Relaxed surfaces of Li5Cu2Al2 (P-3m1)

Miller indices refer to the conventional cell with roughly a = 4.3 Å, c = 8.2 Å. A slab's termination, or an adsorbate's site, needn't be the most stable one. Unless it was free, the lattice is the bulk crystal's, which may come from another functional.

A (0001) slab (4 Al, 4 Cu and 10 Li atoms), relaxed in r2SCAN:
18
Lattice="4.2578 0 0 -2.1289 3.6873 0 0 0 29.36" pbc="T T F"
Li 2.129 1.229 6.943
Cu 0 0 8.276
Al 0 2.458 8.472
Li 2.129 1.229 9.615
Li 0 0 10.778
Li 0 2.458 11.487
Al 2.129 1.229 12.608
Cu 0 0 13.354
Li 0 2.458 14.113
Li 2.129 1.229 15.247
Cu 0 0 16.006
Al 0 2.458 16.752
Li 2.129 1.229 17.873
Li 0 0 18.582
Li 0 2.458 19.745
Al 2.129 1.229 20.888
Cu 0 0 21.084
Li 0 2.458 22.417
